Relaxed structures from a DFT study of C2H4 adsorbed on Si-terminated CoSi2(111)

They can include metastable forms and reference structures, such as a clean host or a free molecule. Learned potentials proposed many of the starting structures, and made any amorphous part.

A slab (C2Co36H4Si72), relaxed in rev-vdW-DF2 with the first 54 atoms held:
114
Lattice="11.3475 0 0 -5.6737 9.8272 0 0 0 27.5" pbc="T T F"
Si 0 2.184 6
Si 3.783 2.184 6
Si 7.565 2.184 6
Si -1.891 5.46 6
Si 1.891 5.46 6
Si 5.674 5.46 6
Si -3.782 8.735 6
Si 0 8.735 6
Si 3.783 8.735 6
Co 1.891 1.092 6.772
Co 5.674 1.092 6.772
Co 9.456 1.092 6.772
Co 0 4.368 6.772
Co 3.783 4.368 6.772
Co 7.565 4.368 6.772
Co -1.891 7.643 6.772
Co 1.891 7.643 6.772
Co 5.674 7.643 6.772
Si 0 0 7.544
Si 3.783 0 7.544
Si 7.565 0 7.544
Si -1.891 3.276 7.544
Si 1.891 3.276 7.544
Si 5.674 3.276 7.544
Si -3.783 6.552 7.544
Si 0 6.552 7.544
Si 3.783 6.552 7.544
Si 1.891 1.092 9.088
Si 5.674 1.092 9.088
Si 9.456 1.092 9.088
Si 0 4.368 9.088
Si 3.783 4.368 9.088
Si 7.565 4.368 9.088
Si -1.891 7.643 9.088
Si 1.891 7.643 9.088
Si 5.674 7.643 9.088
Co 0 0 9.861
Co 3.783 0 9.861
Co 7.565 0 9.861
Co -1.891 3.276 9.861
Co 1.891 3.276 9.861
Co 5.674 3.276 9.861
Co -3.783 6.552 9.861
Co 0 6.552 9.861
Co 3.783 6.552 9.861
Si 0 2.184 10.633
Si 3.783 2.184 10.633
Si 7.565 2.184 10.633
Si -1.891 5.46 10.633
Si 1.891 5.46 10.633
Si 5.674 5.46 10.633
Si -3.782 8.735 10.633
Si 0 8.735 10.633
Si 3.783 8.735 10.633
Si -1.864 3.253 12.189
Si 1.91 3.253 12.194
Si 5.708 3.255 12.192
Si -3.757 6.535 12.19
Si 0.031 6.535 12.188
Si 3.816 6.548 12.195
Si -5.649 9.812 12.18
Si -1.864 9.811 12.188
Si 1.924 9.813 12.194
Co 3.81 2.171 12.932
Co 7.596 2.166 12.946
Co -1.866 5.44 12.934
Co 1.923 5.448 12.934
Co 5.701 5.44 12.93
Co -3.758 8.721 12.938
Co 0.027 8.721 12.938
Co 0.013 2.162 12.961
Co 3.811 8.735 12.961
Si 1.913 1.079 13.693
Si 5.694 1.081 13.708
Si 0.024 4.356 13.692
Si 3.807 4.357 13.709
Si 7.588 4.356 13.712
Si -1.869 7.63 13.696
Si 1.917 7.633 13.712
Si 5.697 7.632 13.7
Si 9.47 1.081 13.762
Si 3.8 2.175 15.245
Si 7.57 2.183 15.247
Si 1.916 5.446 15.25
Si 5.708 5.447 15.245
Si -1.871 5.479 15.235
Si -3.741 8.712 15.249
Si 0.015 8.719 15.245
Si 0.004 2.153 15.273
Si 3.813 8.764 15.279
Co 1.905 1.077 15.985
Co 5.686 1.097 16.016
Co 0.01 4.359 15.983
Co 3.809 4.359 16.014
Co 7.606 4.351 16.023
Co -1.864 7.638 16.007
Co 1.927 7.624 16.017
Co 5.699 7.642 15.992
Co 9.415 1.111 16.124
Si 1.908 3.271 16.65
Si 3.792 0.004 16.683
Si -1.864 3.296 16.685
Si 5.686 3.285 16.694
Si -3.775 6.543 16.682
Si 0.024 6.539 16.68
Si 3.815 6.533 16.672
Si -5.619 9.79 16.737
Si 1.824 9.777 16.652
C 9.665 1.827 18.207
C 10.507 0.536 18.378
H 8.693 1.777 18.716
H -1.106 2.648 18.678
H 4.191 9.522 18.68
H -0.055 0.674 19.139

A slab (C2Co36H4Si72), relaxed in rev-vdW-DF2 with the first 54 atoms held:
114
Lattice="11.3475 0 0 -5.6737 9.8272 0 0 0 27.5" pbc="T T F"
Si 0 2.184 6
Si 3.783 2.184 6
Si 7.565 2.184 6
Si -1.891 5.46 6
Si 1.891 5.46 6
Si 5.674 5.46 6
Si -3.782 8.735 6
Si 0 8.735 6
Si 3.783 8.735 6
Co 1.891 1.092 6.772
Co 5.674 1.092 6.772
Co 9.456 1.092 6.772
Co 0 4.368 6.772
Co 3.783 4.368 6.772
Co 7.565 4.368 6.772
Co -1.891 7.643 6.772
Co 1.891 7.643 6.772
Co 5.674 7.643 6.772
Si 0 0 7.544
Si 3.783 0 7.544
Si 7.565 0 7.544
Si -1.891 3.276 7.544
Si 1.891 3.276 7.544
Si 5.674 3.276 7.544
Si -3.783 6.552 7.544
Si 0 6.552 7.544
Si 3.783 6.552 7.544
Si 1.891 1.092 9.088
Si 5.674 1.092 9.088
Si 9.456 1.092 9.088
Si 0 4.368 9.088
Si 3.783 4.368 9.088
Si 7.565 4.368 9.088
Si -1.891 7.643 9.088
Si 1.891 7.643 9.088
Si 5.674 7.643 9.088
Co 0 0 9.861
Co 3.783 0 9.861
Co 7.565 0 9.861
Co -1.891 3.276 9.861
Co 1.891 3.276 9.861
Co 5.674 3.276 9.861
Co -3.783 6.552 9.861
Co 0 6.552 9.861
Co 3.783 6.552 9.861
Si 0 2.184 10.633
Si 3.783 2.184 10.633
Si 7.565 2.184 10.633
Si -1.891 5.46 10.633
Si 1.891 5.46 10.633
Si 5.674 5.46 10.633
Si -3.782 8.735 10.633
Si 0 8.735 10.633
Si 3.783 8.735 10.633
Si 5.676 3.248 12.196
Si -1.847 3.25 12.197
Si 1.913 3.26 12.188
Si 0.024 6.535 12.186
Si 3.809 6.532 12.186
Si -3.757 6.556 12.195
Si -5.645 9.814 12.187
Si -1.869 9.813 12.186
Si 1.917 9.817 12.184
Co 7.587 2.176 12.923
Co -1.868 5.442 12.93
Co 1.914 5.443 12.93
Co 5.699 5.44 12.929
Co 0.024 8.724 12.922
Co 3.807 8.721 12.922
Co 0.051 2.156 12.971
Co 3.771 2.155 12.971
Co -3.759 8.75 12.974
Si 5.69 1.08 13.699
Si 9.473 1.08 13.696
Si 0.019 4.356 13.713
Si 3.8 4.356 13.711
Si 7.584 4.356 13.709
Si -1.868 7.632 13.698
Si 1.909 7.63 13.691
Si 5.689 7.631 13.696
Si 1.907 1.078 13.823
Si 7.578 2.177 15.236
Si -1.874 5.455 15.247
Si 1.906 5.463 15.236
Si 5.687 5.456 15.246
Si 0.051 8.71 15.217
Si 3.758 8.709 15.218
Si 0.037 2.163 15.278
Si 3.772 2.165 15.28
Si -3.77 8.732 15.289
Co 5.681 1.081 15.993
Co 9.472 1.08 15.99
Co 0.002 4.349 16.019
Co 3.807 4.351 16.017
Co 7.577 4.363 16.016
Co -1.872 7.649 15.993
Co 1.902 7.625 16.004
Co 5.676 7.649 15.991
Co 1.902 1.061 16.342
Si 5.7 3.264 16.684
Si 9.445 3.264 16.685
Si 1.902 3.388 16.682
Si -3.775 6.547 16.671
Si 0.002 6.544 16.694
Si 3.795 6.544 16.692
Si -1.792 9.791 16.668
Si 1.898 9.822 16.686
Si 5.593 9.788 16.666
C 1.145 0.704 18.268
C 2.646 0.705 18.269
H 0.662 1.603 18.67
H 3.127 1.603 18.673
H -4.912 9.627 18.772
H -2.643 9.628 18.772

A slab (C2Co36H4Si72), relaxed in rev-vdW-DF2 with the first 54 atoms held:
114
Lattice="11.3475 0 0 -5.6737 9.8272 0 0 0 27.5" pbc="T T F"
Si 0 2.184 6
Si 3.783 2.184 6
Si 7.565 2.184 6
Si -1.891 5.46 6
Si 1.891 5.46 6
Si 5.674 5.46 6
Si -3.782 8.735 6
Si 0 8.735 6
Si 3.783 8.735 6
Co 1.891 1.092 6.772
Co 5.674 1.092 6.772
Co 9.456 1.092 6.772
Co 0 4.368 6.772
Co 3.783 4.368 6.772
Co 7.565 4.368 6.772
Co -1.891 7.643 6.772
Co 1.891 7.643 6.772
Co 5.674 7.643 6.772
Si 0 0 7.544
Si 3.783 0 7.544
Si 7.565 0 7.544
Si -1.891 3.276 7.544
Si 1.891 3.276 7.544
Si 5.674 3.276 7.544
Si -3.783 6.552 7.544
Si 0 6.552 7.544
Si 3.783 6.552 7.544
Si 1.891 1.092 9.088
Si 5.674 1.092 9.088
Si 9.456 1.092 9.088
Si 0 4.368 9.088
Si 3.783 4.368 9.088
Si 7.565 4.368 9.088
Si -1.891 7.643 9.088
Si 1.891 7.643 9.088
Si 5.674 7.643 9.088
Co 0 0 9.861
Co 3.783 0 9.861
Co 7.565 0 9.861
Co -1.891 3.276 9.861
Co 1.891 3.276 9.861
Co 5.674 3.276 9.861
Co -3.783 6.552 9.861
Co 0 6.552 9.861
Co 3.783 6.552 9.861
Si 0 2.184 10.633
Si 3.783 2.184 10.633
Si 7.565 2.184 10.633
Si -1.891 5.46 10.633
Si 1.891 5.46 10.633
Si 5.674 5.46 10.633
Si -3.782 8.735 10.633
Si 0 8.735 10.633
Si 3.783 8.735 10.633
Si -1.865 3.28 12.195
Si 1.915 3.259 12.186
Si 5.7 3.257 12.186
Si -3.753 6.539 12.187
Si 0.022 6.538 12.186
Si 3.808 6.542 12.184
Si -5.63 9.801 12.197
Si -1.869 9.811 12.188
Si 1.894 9.799 12.196
Co 0.024 2.166 12.93
Co 3.805 2.167 12.931
Co 7.59 2.164 12.929
Co 1.915 5.448 12.922
Co 5.698 5.445 12.923
Co 3.805 8.727 12.923
Co -1.867 5.474 12.974
Co -3.731 8.707 12.971
Co -0.011 8.706 12.971
Si 1.91 1.08 13.713
Si 5.692 1.081 13.711
Si 9.476 1.08 13.709
Si 0.023 4.356 13.697
Si 3.801 4.354 13.691
Si 7.581 4.355 13.696
Si 1.908 7.632 13.699
Si 5.691 7.631 13.697
Si -1.875 7.629 13.823
Si 0.018 2.179 15.247
Si 3.798 2.187 15.236
Si 7.579 2.18 15.246
Si 1.942 5.434 15.217
Si 5.65 5.433 15.218
Si 3.796 8.728 15.236
Si -1.878 5.456 15.288
Si -3.745 8.714 15.279
Si -0.01 8.716 15.28
Co 1.894 1.073 16.019
Co 5.699 1.076 16.017
Co 9.469 1.087 16.016
Co 3.794 4.349 16.004
Co 0.02 4.372 15.993
Co 7.568 4.373 15.991
Co 1.899 7.633 15.993
Co 5.69 7.631 15.991
Co -1.879 7.612 16.342
Si 3.795 0.112 16.682
Si -1.883 3.271 16.67
Si 1.894 3.268 16.694
Si 5.687 3.268 16.692
Si 0.101 6.514 16.667
Si 3.79 6.547 16.686
Si 7.485 6.513 16.667
Si 1.918 9.815 16.684
Si 5.663 9.815 16.685
C -2.634 7.255 18.268
C -1.133 7.251 18.269
H -0.65 8.149 18.675
H -3.114 8.155 18.671
H -0.751 6.345 18.772
H -3.02 6.351 18.773
